Relaxed structures from a DFT study of Tc on Ga's site in Ga2O3 (C2/m)

They can include metastable forms and reference structures, such as a clean host or a free molecule. Learned potentials proposed many of the starting structures, and made any amorphous part.

A periodic cell (Ga67O102Tc, net moment 2 μB), relaxed in DD-r2SCAN (26.5% exact exchange):
170
Lattice="-3.3153 -4.5262 -11.2031 -1.3831 -12.0698 5.6015 -10.7797 6.0349 -5.6015" pbc="T T T"
Ga -13.399 1.506 -15.153
O -12.947 -4.528 -13.396
O -12.953 -1.509 -13.394
O -12.943 1.51 -13.391
Ga -10.093 -3.024 -12.853
Ga -10.098 -0.014 -12.855
O -9.103 -4.529 -12.57
O -9.108 -1.518 -12.567
Ga -13.289 -6.037 -12.244
Ga -13.29 -3.02 -12.244
Ga -13.29 0.001 -12.241
O -11.417 -6.038 -11.565
O -5.334 -4.528 -11.559
O -11.422 -3.017 -11.565
O -11.423 -0.005 -11.561
O -13.459 -4.525 -10.851
O -13.455 -7.546 -10.849
O -7.375 -6.034 -10.847
O -7.376 -3.024 -10.842
O -13.462 -1.508 -10.848
Ga -11.588 -10.569 -10.172
Ga -11.581 -7.544 -10.167
Ga -5.503 -6.034 -10.163
Ga -11.588 -4.519 -10.174
Ga -5.497 -3.02 -10.163
Ga -11.59 -1.505 -10.166
Ga -11.588 1.509 -10.163
O -9.697 -4.519 -9.852
O -9.685 -7.544 -9.824
O -3.607 -6.036 -9.838
O -9.696 -1.507 -9.842
O -9.696 1.503 -9.837
Ga -8.706 -9.063 -9.556
Ga -8.706 -6.025 -9.558
Ga -8.709 -3.015 -9.555
Ga -8.706 -0.003 -9.555
O -11.934 -12.077 -9.016
O -11.943 -9.061 -9.029
O -5.85 -7.543 -9.012
O -11.944 -6.027 -9.03
O -5.835 -4.524 -9.013
O -11.937 -3.012 -9.017
O -5.839 -1.513 -9.011
O -11.936 0.003 -9.013
O -11.919 3.023 -9.013
O -8.253 -12.101 -7.792
O -8.24 -9.147 -7.808
O -8.24 -5.941 -7.81
O -8.253 -2.986 -7.794
O -8.252 0.011 -7.793
Ga -11.509 -9.077 -7.267
Ga -5.368 -7.544 -7.261
Ga -11.509 -6.01 -7.268
Ga -11.485 -3.004 -7.254
Ga -11.48 0.007 -7.251
Ga -5.391 -13.58 -7.249
Ga -5.393 -10.567 -7.249
Ga -5.393 -4.522 -7.249
Ga -5.392 -1.508 -7.249
Ga -11.476 3.02 -7.249
O -4.403 -12.074 -6.968
O -10.505 -10.572 -6.969
O -4.404 -9.058 -6.967
O -10.558 -7.543 -7.01
O -4.402 -6.029 -6.966
O -10.507 -4.515 -6.971
O -4.404 -3.014 -6.965
O -10.495 -1.5 -6.968
O -10.492 1.512 -6.965
O -10.488 4.527 -6.969
Ga -8.594 -13.598 -6.634
Ga -8.599 -10.608 -6.634
Tc -8.599 -7.544 -6.585
Ga -8.6 -4.48 -6.637
Ga -2.515 -3.017 -6.635
Ga -8.597 -1.49 -6.638
Ga -8.596 1.513 -6.638
O -6.715 -13.589 -5.956
O -12.808 -9.057 -5.954
O -12.807 -6.028 -5.954
O -6.718 -1.498 -5.959
O -6.72 1.509 -5.956
O -6.703 -10.583 -5.946
O -6.673 -7.544 -5.939
O -6.704 -4.505 -5.948
O -8.759 -12.093 -5.241
O -8.75 -9.152 -5.223
O -8.751 -5.935 -5.224
O -2.68 -4.525 -5.242
O -8.76 -2.994 -5.245
O -2.674 -1.507 -5.24
O -8.762 0.006 -5.244
O -8.761 3.016 -5.245
Ga -6.876 -12.08 -4.562
Ga -12.959 -7.542 -4.565
Ga -6.879 -3.007 -4.565
Ga -6.886 0.002 -4.563
Ga -6.888 3.014 -4.564
Ga -6.873 -9.079 -4.542
Ga -6.875 -6.009 -4.543
O -11.049 -7.542 -4.26
O -4.983 -15.089 -4.235
O -4.98 -12.076 -4.231
O -4.983 -9.057 -4.227
O -4.985 -6.032 -4.23
O -11.078 -4.518 -4.236
O -4.985 -3.011 -4.233
O -11.075 -1.506 -4.24
O -4.99 0.001 -4.235
O -11.075 1.51 -4.237
Ga -10.088 -3.012 -3.954
Ga -10.091 0.002 -3.953
Ga -10.087 3.016 -3.954
Ga -3.995 -13.583 -3.949
Ga -3.996 -10.567 -3.948
Ga -10.089 -9.063 -3.945
Ga -4.002 -7.544 -3.95
Ga -10.089 -6.022 -3.945
Ga -4.003 -4.521 -3.949
Ga -4 -1.504 -3.949
O -7.217 -10.578 -3.398
O -7.238 -7.544 -3.422
O -7.218 -4.509 -3.401
O -7.227 -1.505 -3.412
O -7.233 1.507 -3.411
O -3.542 -13.579 -2.185
O -3.548 -10.562 -2.184
O -9.635 -9.05 -2.187
O -3.551 -7.543 -2.187
O -9.632 -6.033 -2.187
O -3.549 -4.525 -2.188
O -9.632 -3.018 -2.193
O -3.545 -1.51 -2.188
O -3.549 1.498 -2.188
Ga -6.781 -7.543 -1.655
Ga -6.774 -1.51 -1.651
Ga -6.771 -10.565 -1.636
Ga -6.77 -4.521 -1.64
O -5.786 -12.073 -1.355
O -5.792 -9.049 -1.367
O -5.791 -6.037 -1.372
O -11.869 -4.527 -1.364
O -5.786 -3.014 -1.355
Ga -3.896 -12.071 -1.032
Ga -3.897 -9.05 -1.035
Ga -9.978 -7.542 -1.037
Ga -3.896 -6.035 -1.037
Ga -9.975 -4.523 -1.037
Ga -3.892 -3.017 -1.036
Ga -3.893 -0.006 -1.035
O -2.027 -9.046 -0.356
O -8.105 -7.546 -0.362
O -2.025 -6.032 -0.357
O -8.101 -4.525 -0.358
O -2.021 -3.017 -0.355
O -4.064 -10.558 0.362
O -4.065 -7.542 0.36
O -10.145 -6.04 0.355
O -4.063 -4.527 0.355
Ga -2.192 -10.557 1.041
Ga -2.191 -7.543 1.04
Ga -2.192 -4.528 1.039
O -6.378 -9.057 1.362
O -6.381 -6.043 1.351
Ga -5.39 -10.561 1.654
Ga -5.394 -7.547 1.65
O -2.52 -12.072 2.19
O -2.533 -9.052 2.193
O -2.525 -6.037 2.191
Ga -2.077 -12.069 3.954

A periodic cell (Ga67O102Tc, charge +2, net moment 2 μB), relaxed in r2SCAN:
170
Lattice="-3.3555 -4.5596 -11.2827 -1.3864 -12.1589 5.6413 -10.8701 6.0794 -5.6413" pbc="T T T"
Ga -13.526 1.52 -15.259
O -13.054 -4.559 -13.48
O -13.061 -1.517 -13.485
O -13.047 1.526 -13.488
Ga -10.175 -3.045 -12.942
Ga -10.176 -0.016 -12.949
O -9.178 -1.526 -12.658
O -9.188 -4.567 -12.64
Ga -13.418 -6.072 -12.322
Ga -13.39 -3.039 -12.326
Ga -13.388 0.004 -12.33
O -11.515 -6.081 -11.623
O -5.393 -4.567 -11.639
O -11.507 -3.044 -11.632
O -11.505 0.004 -11.641
O -13.588 -7.596 -10.915
O -7.437 -6.091 -10.95
O -13.568 -4.566 -10.916
O -7.445 -3.048 -10.928
O -13.56 -1.52 -10.926
Ga -11.708 -7.602 -10.251
Ga -5.547 -6.083 -10.252
Ga -11.687 -10.649 -10.247
Ga -11.686 -4.555 -10.235
Ga -5.568 -3.055 -10.231
Ga -11.674 -1.521 -10.231
Ga -11.684 1.516 -10.231
O -9.792 -7.609 -9.878
O -3.65 -6.081 -9.9
O -9.768 -4.559 -9.872
O -9.764 -1.519 -9.903
O -9.761 1.527 -9.928
Ga -8.793 -9.134 -9.691
Ga -8.804 -6.087 -9.735
Ga -8.767 -3.032 -9.616
Ga -8.782 0.003 -9.613
O -12.034 -12.157 -9.078
O -12.033 -9.119 -9.084
O -5.939 -7.598 -9.083
O -12.019 -6.092 -9.066
O -5.947 -4.583 -9.073
O -12.027 -3.045 -9.072
O -5.932 -1.535 -9.072
O -12.025 -0.001 -9.077
O -12.021 3.039 -9.079
O -8.303 -12.173 -7.857
O -8.351 -9.104 -7.869
O -8.375 -6.15 -7.865
O -8.314 -3.03 -7.835
O -8.305 0.016 -7.845
Ga -5.369 -7.603 -7.352
Ga -5.448 -13.675 -7.302
Ga -5.446 -10.636 -7.309
Ga -11.626 -9.174 -7.32
Ga -11.63 -6.042 -7.297
Ga -5.445 -4.561 -7.31
Ga -11.568 -3.03 -7.299
Ga -5.457 -1.525 -7.3
Ga -11.565 0.004 -7.301
Ga -11.564 3.042 -7.302
O -4.462 -12.151 -7.007
O -10.564 -10.64 -7.027
O -4.442 -9.127 -7
O -10.573 -7.614 -7.001
O -4.444 -6.074 -7.005
O -10.563 -4.572 -7.021
O -4.463 -3.045 -7.012
O -10.571 -1.517 -7.009
O -10.57 1.524 -7.019
O -10.57 4.565 -7.029
Ga -8.66 -13.704 -6.696
Ga -8.671 -10.709 -6.688
Tc -8.678 -7.577 -6.686
Ga -2.551 -3.038 -6.69
Ga -8.667 -1.483 -6.684
Ga -8.666 1.531 -6.68
Ga -8.689 -4.457 -6.624
O -6.804 -7.584 -6.066
O -6.784 -13.675 -5.995
O -6.805 -10.59 -6.006
O -12.905 -9.111 -6
O -12.915 -6.087 -5.99
O -6.808 -4.597 -6.016
O -6.788 -1.526 -5.99
O -6.783 1.524 -5.992
O -8.832 -12.15 -5.284
O -8.858 -9.062 -5.314
O -8.852 -6.073 -5.292
O -2.696 -4.557 -5.288
O -8.841 -3.028 -5.258
O -2.712 -1.524 -5.286
O -8.836 0.008 -5.278
O -8.83 3.048 -5.285
Ga -6.953 -12.186 -4.58
Ga -13.094 -7.596 -4.583
Ga -6.91 -6.04 -4.557
Ga -6.946 -3.011 -4.575
Ga -6.952 0.012 -4.584
Ga -6.942 3.039 -4.59
Ga -6.904 -9.165 -4.548
O -5.05 -15.207 -4.259
O -5.051 -12.156 -4.266
O -5.02 -9.121 -4.278
O -11.16 -7.588 -4.309
O -5.023 -6.086 -4.282
O -11.164 -4.544 -4.28
O -5.044 -3.05 -4.269
O -11.173 -1.504 -4.257
O -5.043 -0.003 -4.267
O -11.168 1.529 -4.255
Ga -4.063 -13.682 -3.976
Ga -4.034 -10.65 -3.976
Ga -4.018 -7.603 -3.982
Ga -4.031 -4.56 -3.99
Ga -10.189 -3.02 -3.953
Ga -4.054 -1.523 -3.989
Ga -10.171 0.01 -3.97
Ga -10.16 3.042 -3.98
Ga -10.202 -9.107 -3.949
Ga -10.208 -6.063 -3.947
O -7.282 -7.603 -3.478
O -7.321 -10.649 -3.433
O -7.307 -4.547 -3.435
O -7.306 -1.509 -3.426
O -7.3 1.526 -3.427
O -3.578 -13.679 -2.206
O -3.565 -10.65 -2.206
O -9.685 -9.106 -2.205
O -3.565 -7.607 -2.211
O -9.69 -6.073 -2.202
O -3.567 -4.568 -2.22
O -9.703 -3.033 -2.19
O -3.567 -1.526 -2.222
O -3.563 1.51 -2.215
Ga -6.839 -10.643 -1.652
Ga -6.832 -7.602 -1.675
Ga -6.832 -4.555 -1.657
Ga -6.834 -1.519 -1.659
O -5.849 -12.164 -1.381
O -5.838 -9.122 -1.405
O -5.84 -6.08 -1.397
O -11.967 -4.555 -1.378
O -5.838 -3.038 -1.362
Ga -3.924 -9.125 -1.053
Ga -3.921 -6.089 -1.065
Ga -3.913 -3.048 -1.08
Ga -3.917 -0.005 -1.07
Ga -3.945 -12.163 -1.046
Ga -10.054 -7.593 -1.034
Ga -10.063 -4.553 -1.037
O -2.033 -9.126 -0.359
O -8.161 -7.594 -0.366
O -2.036 -6.077 -0.359
O -8.165 -4.556 -0.352
O -2.034 -3.042 -0.362
O -4.091 -7.601 0.344
O -4.089 -4.559 0.335
O -4.096 -10.643 0.351
O -10.221 -6.075 0.359
Ga -2.209 -7.591 1.047
Ga -2.198 -4.562 1.03
Ga -2.217 -10.626 1.056
O -6.419 -9.125 1.366
O -6.419 -6.092 1.378
Ga -5.42 -7.615 1.649
Ga -5.432 -10.646 1.656
O -2.546 -12.154 2.206
O -2.561 -9.109 2.207
O -2.581 -6.065 2.207
Ga -2.087 -12.155 3.983

A periodic cell (Ga67O102Tc, charge +1, net moment 3 μB), relaxed in r2SCAN:
170
Lattice="-3.3555 -4.5596 -11.2827 -1.3864 -12.1589 5.6413 -10.8701 6.0794 -5.6413" pbc="T T T"
Ga -13.527 1.519 -15.258
O -13.052 -4.56 -13.488
O -13.06 -1.518 -13.487
O -13.05 1.525 -13.487
Ga -10.18 -3.043 -12.945
Ga -10.181 -0.009 -12.946
O -9.19 -4.564 -12.653
O -9.185 -1.525 -12.658
Ga -13.411 -6.077 -12.331
Ga -13.398 -3.041 -12.331
Ga -13.396 0.004 -12.33
O -11.518 -6.082 -11.638
O -5.394 -4.564 -11.638
O -11.515 -3.04 -11.64
O -11.514 0.002 -11.641
O -13.582 -7.6 -10.924
O -7.447 -6.083 -10.93
O -13.573 -4.56 -10.928
O -7.446 -3.044 -10.927
O -13.568 -1.518 -10.928
Ga -11.692 -10.646 -10.242
Ga -11.698 -7.598 -10.243
Ga -5.557 -6.081 -10.239
Ga -11.689 -4.552 -10.243
Ga -5.561 -3.047 -10.232
Ga -11.684 -1.517 -10.234
Ga -11.689 1.519 -10.232
O -9.784 -7.6 -9.888
O -3.651 -6.081 -9.903
O -9.779 -4.552 -9.899
O -9.775 -1.516 -9.907
O -9.773 1.52 -9.915
Ga -8.797 -9.127 -9.661
Ga -8.797 -6.073 -9.662
Ga -8.781 -3.032 -9.625
Ga -8.784 0.001 -9.614
O -12.038 -12.16 -9.076
O -12.047 -9.123 -9.089
O -5.928 -7.6 -9.075
O -12.049 -6.074 -9.089
O -5.926 -4.568 -9.073
O -12.04 -3.037 -9.077
O -5.918 -1.526 -9.076
O -12.038 0.002 -9.076
O -12.029 3.042 -9.077
O -8.311 -12.176 -7.852
O -8.343 -9.136 -7.855
O -8.344 -6.061 -7.856
O -8.313 -3.022 -7.85
O -8.31 0.011 -7.845
Ga -5.444 -13.678 -7.304
Ga -5.442 -10.641 -7.305
Ga -11.615 -9.148 -7.318
Ga -5.391 -7.599 -7.327
Ga -11.617 -6.049 -7.318
Ga -5.445 -4.559 -7.304
Ga -11.575 -3.029 -7.304
Ga -5.45 -1.521 -7.303
Ga -11.572 0.005 -7.302
Ga -11.572 3.042 -7.3
O -10.625 -7.598 -7.055
O -4.453 -12.158 -7.014
O -10.575 -10.637 -7.019
O -4.441 -9.126 -7.012
O -4.441 -6.07 -7.011
O -10.58 -4.559 -7.019
O -4.457 -3.041 -7.013
O -10.577 -1.514 -7.016
O -10.576 1.524 -7.017
O -10.576 4.562 -7.024
Ga -8.663 -13.701 -6.692
Ga -8.673 -10.701 -6.68
Ga -8.678 -4.497 -6.679
Ga -2.548 -3.039 -6.687
Ga -8.67 -1.498 -6.687
Ga -8.669 1.525 -6.68
Tc -8.676 -7.599 -6.649
O -6.78 -13.679 -5.997
O -6.789 -10.624 -6.002
O -12.912 -9.118 -5.996
O -6.752 -7.598 -6.014
O -12.914 -6.078 -5.996
O -6.792 -4.574 -6.001
O -6.784 -1.522 -5.996
O -6.781 1.521 -5.994
O -8.833 -12.16 -5.281
O -8.837 -9.125 -5.273
O -8.839 -6.072 -5.273
O -2.702 -4.557 -5.284
O -8.838 -3.037 -5.28
O -2.71 -1.521 -5.282
O -8.836 0.004 -5.282
O -8.834 3.043 -5.282
Ga -6.941 -12.174 -4.588
Ga -6.909 -9.147 -4.56
Ga -13.082 -7.597 -4.592
Ga -6.911 -6.054 -4.562
Ga -6.945 -3.026 -4.59
Ga -6.948 0.004 -4.589
Ga -6.945 3.038 -4.59
O -5.04 -15.202 -4.262
O -5.036 -12.159 -4.265
O -5.017 -9.123 -4.267
O -11.155 -7.596 -4.297
O -5.019 -6.081 -4.267
O -11.164 -4.552 -4.273
O -5.038 -3.044 -4.265
O -11.167 -1.513 -4.264
O -5.04 -0.003 -4.266
O -11.166 1.524 -4.26
Ga -4.047 -13.683 -3.976
Ga -4.028 -10.648 -3.976
Ga -10.194 -9.12 -3.952
Ga -4.022 -7.601 -3.977
Ga -10.197 -6.07 -3.952
Ga -4.031 -4.556 -3.979
Ga -10.177 -3.03 -3.971
Ga -4.048 -1.521 -3.981
Ga -10.172 0.004 -3.975
Ga -10.167 3.041 -3.978
O -7.284 -7.599 -3.453
O -7.301 -10.648 -3.431
O -7.301 -4.551 -3.433
O -7.302 -1.518 -3.434
O -7.3 1.521 -3.432
O -3.573 -13.68 -2.204
O -3.567 -10.644 -2.202
O -9.694 -9.113 -2.2
O -3.568 -7.602 -2.204
O -9.695 -6.078 -2.2
O -3.568 -4.562 -2.206
O -9.702 -3.039 -2.202
O -3.569 -1.524 -2.21
O -3.566 1.51 -2.21
Ga -6.832 -10.642 -1.653
Ga -6.831 -7.599 -1.664
Ga -6.831 -4.556 -1.657
Ga -6.832 -1.52 -1.664
O -5.841 -12.162 -1.376
O -5.838 -9.12 -1.387
O -5.838 -6.078 -1.383
O -11.966 -4.559 -1.377
O -5.837 -3.039 -1.367
Ga -3.924 -6.084 -1.053
Ga -3.922 -3.042 -1.058
Ga -3.923 -0.006 -1.055
Ga -3.936 -12.161 -1.044
Ga -3.926 -9.122 -1.048
Ga -10.057 -7.596 -1.035
Ga -10.059 -4.555 -1.041
O -2.037 -9.119 -0.357
O -8.164 -7.597 -0.359
O -2.038 -6.077 -0.356
O -8.165 -4.558 -0.355
O -2.038 -3.04 -0.355
O -4.096 -10.639 0.356
O -4.093 -7.599 0.354
O -10.224 -6.081 0.358
O -4.093 -4.559 0.352
Ga -2.211 -10.633 1.05
Ga -2.207 -7.596 1.048
Ga -2.202 -4.561 1.043
O -6.422 -9.124 1.372
O -6.424 -6.088 1.379
Ga -5.431 -10.644 1.661
Ga -5.426 -7.609 1.656
O -2.546 -12.158 2.205
O -2.559 -9.115 2.206
O -2.569 -6.073 2.208
Ga -2.09 -12.158 3.982

A periodic cell (Ga67O102Tc, net moment 2 μB), relaxed in r2SCAN:
170
Lattice="-3.3555 -4.5596 -11.2827 -1.3864 -12.1589 5.6413 -10.8701 6.0794 -5.6413" pbc="T T T"
Ga -13.521 1.517 -15.259
O -13.055 -4.561 -13.491
O -13.061 -1.52 -13.489
O -13.051 1.521 -13.486
Ga -10.188 -3.047 -12.947
Ga -10.195 -0.014 -12.95
O -9.19 -4.562 -12.66
O -9.196 -1.529 -12.659
Ga -13.408 -6.081 -12.332
Ga -13.409 -3.042 -12.332
Ga -13.409 0.001 -12.329
O -11.519 -6.082 -11.645
O -5.389 -4.562 -11.638
O -11.524 -3.04 -11.645
O -11.526 -0.005 -11.64
O -13.573 -7.602 -10.929
O -7.447 -6.079 -10.925
O -13.578 -4.559 -10.93
O -7.448 -3.046 -10.921
O -13.581 -1.519 -10.927
Ga -11.689 -10.646 -10.243
Ga -11.683 -7.6 -10.239
Ga -5.558 -6.078 -10.235
Ga -11.69 -4.553 -10.245
Ga -5.552 -3.042 -10.234
Ga -11.692 -1.516 -10.237
Ga -11.69 1.52 -10.234
O -9.772 -7.6 -9.892
O -3.647 -6.081 -9.906
O -9.784 -4.553 -9.918
O -9.784 -1.518 -9.91
O -9.783 1.515 -9.906
Ga -8.784 -9.128 -9.619
Ga -8.785 -6.071 -9.621
Ga -8.789 -3.037 -9.621
Ga -8.787 -0.003 -9.62
O -12.047 -12.166 -9.082
O -12.055 -9.127 -9.093
O -5.918 -7.599 -9.078
O -12.055 -6.072 -9.094
O -5.902 -4.558 -9.077
O -12.051 -3.034 -9.083
O -5.904 -1.524 -9.075
O -12.049 0.003 -9.078
O -12.032 3.045 -9.078
O -8.309 -9.211 -7.857
O -8.31 -5.989 -7.858
O -8.317 -12.192 -7.847
O -8.317 -3.007 -7.85
O -8.317 0.011 -7.848
Ga -5.442 -13.681 -7.303
Ga -5.443 -10.645 -7.302
Ga -11.606 -9.145 -7.32
Ga -5.421 -7.599 -7.316
Ga -11.606 -6.054 -7.321
Ga -5.443 -4.555 -7.302
Ga -11.585 -3.026 -7.309
Ga -5.442 -1.519 -7.302
Ga -11.579 0.007 -7.305
Ga -11.574 3.043 -7.303
O -10.644 -7.599 -7.06
O -4.446 -12.163 -7.019
O -10.597 -10.651 -7.022
O -4.448 -9.124 -7.018
O -4.446 -6.074 -7.018
O -10.598 -4.547 -7.023
O -4.446 -3.036 -7.017
O -10.585 -1.511 -7.02
O -10.582 1.524 -7.017
O -10.577 4.56 -7.022
Ga -8.669 -13.7 -6.683
Ga -8.675 -10.69 -6.681
Ga -8.676 -4.509 -6.683
Ga -2.543 -3.039 -6.683
Ga -8.673 -1.499 -6.687
Ga -8.671 1.525 -6.687
Tc -8.674 -7.6 -6.634
O -6.773 -13.689 -5.996
O -6.76 -10.661 -5.985
O -12.913 -9.123 -5.994
O -6.737 -7.599 -5.981
O -12.912 -6.073 -5.994
O -6.761 -4.538 -5.987
O -6.776 -1.509 -5.999
O -6.779 1.521 -5.997
O -8.834 -12.185 -5.28
O -8.825 -9.22 -5.268
O -8.826 -5.978 -5.269
O -2.708 -4.558 -5.282
O -8.835 -3.013 -5.283
O -2.702 -1.517 -5.28
O -8.837 0.007 -5.284
O -8.836 3.038 -5.286
Ga -6.933 -12.17 -4.593
Ga -6.932 -9.146 -4.574
Ga -13.065 -7.598 -4.596
Ga -6.934 -6.054 -4.575
Ga -6.937 -3.029 -4.597
Ga -6.944 0.002 -4.594
Ga -6.947 3.036 -4.596
O -5.027 -15.201 -4.263
O -5.023 -12.166 -4.258
O -5.027 -9.124 -4.256
O -11.14 -7.598 -4.289
O -5.029 -6.077 -4.258
O -11.167 -4.552 -4.264
O -5.028 -3.033 -4.26
O -11.166 -1.517 -4.268
O -5.034 0.001 -4.263
O -11.166 1.522 -4.265
Ga -4.03 -13.684 -3.974
Ga -4.033 -10.645 -3.974
Ga -10.17 -9.129 -3.974
Ga -4.038 -7.6 -3.975
Ga -10.17 -6.067 -3.974
Ga -4.039 -4.555 -3.974
Ga -10.171 -3.034 -3.98
Ga -4.036 -1.515 -3.974
Ga -10.173 0.002 -3.979
Ga -10.169 3.039 -3.98
O -7.287 -10.656 -3.423
O -7.308 -7.6 -3.448
O -7.288 -4.542 -3.426
O -7.296 -1.516 -3.437
O -7.302 1.518 -3.437
O -3.563 -13.68 -2.2
O -3.569 -10.64 -2.199
O -9.702 -9.117 -2.204
O -3.572 -7.599 -2.202
O -9.699 -6.078 -2.204
O -3.571 -4.558 -2.202
O -9.7 -3.041 -2.208
O -3.566 -1.522 -2.202
O -3.57 1.508 -2.203
Ga -6.825 -10.642 -1.651
Ga -6.836 -7.599 -1.67
Ga -6.824 -4.555 -1.655
Ga -6.828 -1.521 -1.665
O -5.832 -12.161 -1.368
O -5.838 -9.116 -1.38
O -5.838 -6.082 -1.384
O -11.962 -4.561 -1.376
O -5.833 -3.036 -1.366
Ga -3.928 -12.16 -1.041
Ga -3.929 -9.117 -1.043
Ga -10.056 -7.598 -1.047
Ga -3.928 -6.079 -1.045
Ga -10.053 -4.557 -1.047
Ga -3.924 -3.04 -1.044
Ga -3.925 -0.007 -1.043
O -2.043 -9.112 -0.355
O -8.167 -7.602 -0.363
O -2.041 -6.077 -0.357
O -8.163 -4.559 -0.359
O -2.036 -3.039 -0.355
O -4.095 -10.636 0.362
O -4.097 -7.597 0.361
O -10.222 -6.084 0.354
O -4.095 -4.56 0.356
Ga -2.206 -10.635 1.05
Ga -2.207 -7.599 1.049
Ga -2.206 -4.562 1.047
O -6.425 -9.124 1.373
O -6.428 -6.087 1.365
Ga -5.429 -10.639 1.668
Ga -5.433 -7.604 1.664
O -2.546 -12.161 2.205
O -2.558 -9.119 2.208
O -2.552 -6.081 2.206
Ga -2.087 -12.158 3.98
